Relaxed surfaces of C6Lu4Nb5Ga6Mo3 (Cm)

Miller indices refer to the conventional cell with roughly a = 5.5 Å, b = 9.6 Å, c = 13.8 Å, beta = 90.2°. A slab's termination, or an adsorbate's site, needn't be the most stable one. Unless it was free, the lattice is the bulk crystal's, which may come from another functional.

A (001) slab (6 C, 6 Ga, 4 Lu, 3 Mo and 5 Nb atoms), relaxed in PBEsol with the first 9 atoms held:
24
Lattice="5.5182 0 0 -2.7519 4.783 0 0 0 26.6286" pbc="T T F"
C 2.74 4.738 10.749
C 2.768 1.612 10.759
C 0.017 3.204 10.759
Nb 4.601 1.591 11.88
Nb -0.915 4.781 11.88
Lu 1.844 3.188 12.308
Ga 3.303 0.644 14.172
Ga 0.545 0.942 14.201
Ga -1.089 3.185 14.172
Ga 1.817 0.012 7.646
Ga -0.896 1.581 7.646
Ga 1.836 3.174 7.643
Mo 0.936 1.618 9.706
Mo 3.654 3.185 9.683
Mo 0.938 4.755 9.683
Lu 1.873 3.238 16.129
Nb 4.551 1.608 16.487
Nb -0.875 4.747 16.487
C 0.041 0.071 17.608
C 2.749 1.582 17.621
C 0 3.172 17.621
Nb 0.948 1.639 18.68
Lu 3.647 3.2 19.046
Lu 0.954 4.757 19.046

A (133) slab (30 C, 30 Ga, 20 Lu, 15 Mo and 25 Nb atoms), relaxed in PBEsol with the first 42 atoms held:
120
Lattice="9.5661 0 0 -4.7935 15.8969 0 0 0 26.9818" pbc="T T F"
Mo 4.761 4.353 11.317
Nb 1.619 14.986 11.348
Mo 1.612 4.426 11.361
Lu -1.592 15.222 11.439
Lu 4.757 15.196 11.48
Ga 3.185 9.253 11.937
C 4.843 13.03 12.331
C -1.619 13.059 12.295
C 1.571 13.061 12.292
Lu -1.565 10.833 13.124
Nb 0.003 5.77 13.245
Nb 6.379 5.769 13.248
Ga 4.968 0.742 13.31
Ga 7.835 0.753 13.323
Ga 0.945 8.426 13.35
Ga 5.43 8.401 13.335
Nb 4.755 11.125 13.309
Nb 1.6 11.156 13.259
C 4.744 4.338 13.423
C 1.619 4.33 13.456
C 7.993 4.327 13.46
Lu 3.193 6.134 13.47
Ga 1.614 0.593 13.554
Mo 3.19 2.934 13.643
Mo -0.018 2.917 13.673
Mo 6.399 2.989 13.717
Nb -3.16 13.549 13.703
Lu -0.022 13.76 13.836
Lu 3.195 13.785 13.794
Ga -1.594 7.817 14.293
C -3.207 11.625 14.648
C 0.064 11.593 14.687
C 3.168 11.623 14.65
Lu 3.223 9.397 15.48
Nb 1.6 4.332 15.603
Nb 4.79 4.334 15.601
Nb 6.387 9.72 15.615
Ga 0.651 6.964 15.69
Ga 5.732 6.989 15.706
Nb -0.024 9.689 15.665
Ga -1.737 15.213 15.678
Ga 4.961 15.203 15.665
C -4.508 15.703 7.684
Lu -1.543 13.693 8.386
Ga 0.946 11.247 8.539
Ga 4.263 3.654 8.641
Ga 5.302 11.207 8.571
Nb 4.773 13.97 8.634
Ga 1.566 3.464 8.747
C -1.645 7.079 8.712
C 1.529 7.172 8.672
C 4.699 7.217 8.689
Nb -0.068 8.533 8.727
Nb 6.325 8.563 8.723
Lu 3.115 8.949 8.717
Nb 1.588 13.892 8.679
Lu 8.114 0.793 8.82
Nb 1.614 0.531 8.932
Lu 4.824 0.743 8.885
Ga 6.769 3.3 9
Mo -0.017 5.779 9.11
Mo 6.287 5.84 9.113
Mo 3.128 5.911 9.071
Ga -1.631 10.748 9.395
C -3.215 14.519 9.9
C 0.052 14.5 9.901
C 3.168 14.508 9.881
Lu 3.212 12.247 10.764
Ga 0.208 2.178 10.934
Ga 3.11 2.182 10.922
Nb 1.538 7.253 10.941
Nb 4.779 7.251 10.939
Nb -3.163 12.59 10.908
Nb -0.037 12.589 10.947
Ga 0.622 9.911 10.952
Ga 5.748 9.915 10.983
C -0.075 5.737 11.113
C 6.394 5.743 11.125
C 3.192 5.796 11.143
Ga 6.454 1.902 11.203
Lu -1.622 7.545 11.17
Mo 7.944 4.283 11.352
Ga 1.594 15.08 15.748
C -0.033 2.941 15.776
C 3.213 2.912 15.805
C 6.405 2.933 15.802
Lu 7.974 4.754 15.777
Mo 7.973 1.54 15.936
Mo 4.77 1.501 15.969
Mo 1.63 1.568 16.037
Nb 1.62 12.095 16.099
Lu -1.573 12.333 16.189
Lu 4.759 12.329 16.232
Ga 3.219 6.391 16.683
C -1.586 10.116 17.051
C 4.874 10.122 17.133
C 1.577 10.173 17.066
Nb -0.044 2.937 17.919
Nb 6.401 2.939 17.917
Lu -1.637 7.86 17.943
Ga 3.024 13.939 17.942
Mo 0.003 0.167 18.006
Mo 6.358 0.231 18.036
Mo 3.176 0.257 18.034
Ga 5.581 5.575 18.042
Nb 1.676 8.265 17.972
Ga 0.128 13.903 17.958
Ga 0.702 5.628 18.074
C 4.755 1.549 18.215
C 7.976 1.478 18.167
Lu 3.18 3.286 18.152
Ga -3.183 13.871 18.205
C 1.576 1.523 18.265
Nb 4.772 8.256 18.289
Nb -3.096 10.655 18.367
Lu -0.061 10.708 18.631
Lu 3.217 10.891 18.574
Ga 7.936 4.954 18.74
C 3.078 8.775 19.242
C 6.378 8.932 19.282
